Relaxed surfaces of ZnBe2Se3 (Cc)

Miller indices refer to the conventional cell with roughly a = 6.6 Å, b = 11.4 Å, c = 6.5 Å, beta = 109.1°. A slab's termination, or an adsorbate's site, needn't be the most stable one. Unless it was free, the lattice is the bulk crystal's, which may come from another functional.

A (010) slab (8 Be, 12 Se and 4 Zn atoms), relaxed in r2SCAN:
24
Lattice="6.505 0 0 -2.1329 6.158 0 0 0 23.4134" pbc="T T F"
Se 5.403 0.636 6.883
Se 1.245 3.923 6.944
Zn -0.833 2.915 7.454
Be 1.364 6 7.465
Se 2.056 0.862 8.727
Be 6.437 0.053 8.767
Be 2.129 3.144 8.83
Se 4.234 3.964 9.043
Se 5.455 0.901 10.622
Se 1.048 3.762 10.743
Zn 3.186 0.044 10.75
Be 5.381 3.126 10.804
Be 2.128 3.126 12.61
Zn 6.439 0.044 12.663
Se 4.301 3.762 12.67
Se 2.202 0.901 12.792
Se 0.982 3.964 14.371
Be 3.184 0.053 14.647
Be 5.381 3.144 14.583
Se 5.308 0.862 14.686
Be -1.888 6 15.949
Zn 2.42 2.915 15.96
Se 2.151 0.636 16.531
Se 4.498 3.923 16.469

A (101) slab (24 Be, 36 Se and 12 Zn atoms), relaxed in r2SCAN with the first 24 atoms held:
72
Lattice="10.6082 0 0 0 11.3224 0 0 0 23.6065" pbc="T T F"
Se 4.033 0.925 10.746
Se 9.337 4.737 10.746
Zn 5.287 6.638 10.848
Zn 10.591 10.346 10.848
Be 5.287 2.782 10.864
Be 10.591 2.879 10.864
Be 10.599 6.604 10.853
Se 9.187 8.355 10.867
Se 3.883 8.629 10.867
Be 5.295 10.38 10.853
Se 9.286 1.077 10.972
Se 3.982 4.584 10.972
Se 1.377 6.586 12.634
Se 6.681 10.398 12.634
Be 7.944 0.943 12.741
Zn 2.631 0.977 12.736
Be 2.64 4.718 12.741
Zn 7.935 4.684 12.736
Se 6.531 2.693 12.755
Se 1.227 2.968 12.755
Be 2.631 8.443 12.752
Be 7.935 8.541 12.752
Se 6.63 6.738 12.86
Se 1.326 10.245 12.86
Se 9.353 0.923 6.873
Se 4.049 4.738 6.873
Se 3.853 1.138 7.001
Se 9.157 4.523 7.001
Se 3.816 8.311 7.035
Se 9.12 8.672 7.035
Be 4.988 6.564 7.528
Zn 10.189 6.607 7.482
Zn 4.885 10.377 7.482
Be 10.293 10.42 7.528
Be 10.26 2.745 7.558
Be 4.956 2.917 7.558
Se 6.719 6.588 8.841
Se 1.415 10.395 8.841
Be 2.672 0.959 8.888
Zn 7.99 0.963 8.89
Zn 2.686 4.699 8.89
Be 7.976 4.702 8.888
Be 2.661 8.514 8.935
Be 7.965 8.469 8.935
Se 1.258 2.717 9.018
Se 6.562 2.945 9.018
Se 1.343 6.717 9.084
Se 6.647 10.266 9.084
Se 9.343 0.927 14.514
Se 4.038 4.734 14.514
Se 3.901 8.37 14.602
Se 9.205 8.614 14.602
Be 10.598 2.784 14.682
Be 5.293 2.877 14.682
Zn 0.053 6.647 14.737
Be 5.297 6.6 14.676
Zn 5.357 10.337 14.737
Be 10.601 10.384 14.676
Se 3.998 1.047 14.775
Se 9.302 4.614 14.775
Be 2.253 0.917 16.039
Be 7.557 4.744 16.039
Be 2.288 8.517 16.056
Be 7.593 8.466 16.056
Zn 7.598 0.942 16.157
Zn 2.294 4.719 16.157
Se 6.569 6.608 16.512
Se 1.265 10.376 16.512
Se 1.147 2.677 16.584
Se 6.451 2.984 16.584
Se 1.306 6.774 16.831
Se 6.611 10.21 16.831

A (33-1) slab (24 Be, 36 Se and 12 Zn atoms), relaxed in r2SCAN with the first 24 atoms held:
72
Lattice="6.532 0 0 -0.0648 18.4404 0 0 0 23.598" pbc="T T F"
Se 5.098 3.922 10.735
Be 5.134 6.185 10.837
Se 0.726 6.852 10.755
Be 0.837 0.042 10.873
Be 3.002 3.116 10.872
Zn 0.777 9.271 10.852
Se 3.124 9.926 10.889
Zn 3.002 12.345 10.885
Se 5.303 13.143 10.872
Be 5.186 15.405 10.886
Se 2.938 0.862 10.961
Se 0.74 16.229 10.98
Se 6.196 0.717 12.638
Se 3.971 16.227 12.618
Be 4.072 0.05 12.719
Zn 6.247 3.136 12.735
Se 2.062 3.791 12.771
Zn 1.939 6.209 12.768
Se 4.241 7.008 12.755
Be 4.124 9.27 12.768
Be 6.242 12.347 12.755
Se 1.811 13.167 12.844
Be 1.876 15.421 12.755
Se 6.21 10.093 12.863
Se 2.91 0.595 6.82
Se 5.411 3.694 6.948
Se 0.636 16.204 6.886
Se 1.054 7.028 7.036
Se 3.037 10.003 7.121
Se 5.134 13.063 7.083
Zn 3.259 2.843 7.478
Zn 5.518 5.985 7.523
Be 0.968 18.249 7.516
Be 1.139 9.107 7.606
Be 3.261 12.098 7.59
Be 5.395 15.163 7.553
Zn 4.064 0.056 8.905
Be 6.29 3.136 8.918
Be 1.897 6.214 8.935
Be 4.067 9.247 8.948
Se 6.168 10.072 8.854
Be 6.189 12.324 8.902
Se 1.783 13.002 8.863
Zn 1.782 15.426 8.891
Se 6.382 0.859 9.012
Se 4.131 16.071 9.031
Se 1.859 3.941 9.083
Se 4.007 6.999 9.081
Se 2.893 10.096 14.512
Se 5.074 13.052 14.522
Se 3.15 0.881 14.605
Zn 0.837 0.106 14.724
Be 3.041 3.126 14.682
Se 5.123 3.964 14.723
Be 5.141 6.211 14.71
Se 0.728 7.02 14.743
Be 0.788 9.296 14.733
Be 2.949 12.374 14.656
Zn 5.094 15.48 14.687
Se 0.922 16.123 14.656
Be 6.514 2.953 16.037
Be 2.127 5.934 15.998
Zn 4.337 9.049 16.103
Zn 0.09 12.177 16.121
Be 2.3 15.268 16.085
Be 4.344 18.383 16.092
Se 1.903 3.834 16.469
Se 4.034 6.75 16.569
Se 2.187 13.173 16.603
Se 6.232 0.921 16.714
Se 6.468 9.895 16.705
Se 4.067 16.329 16.727
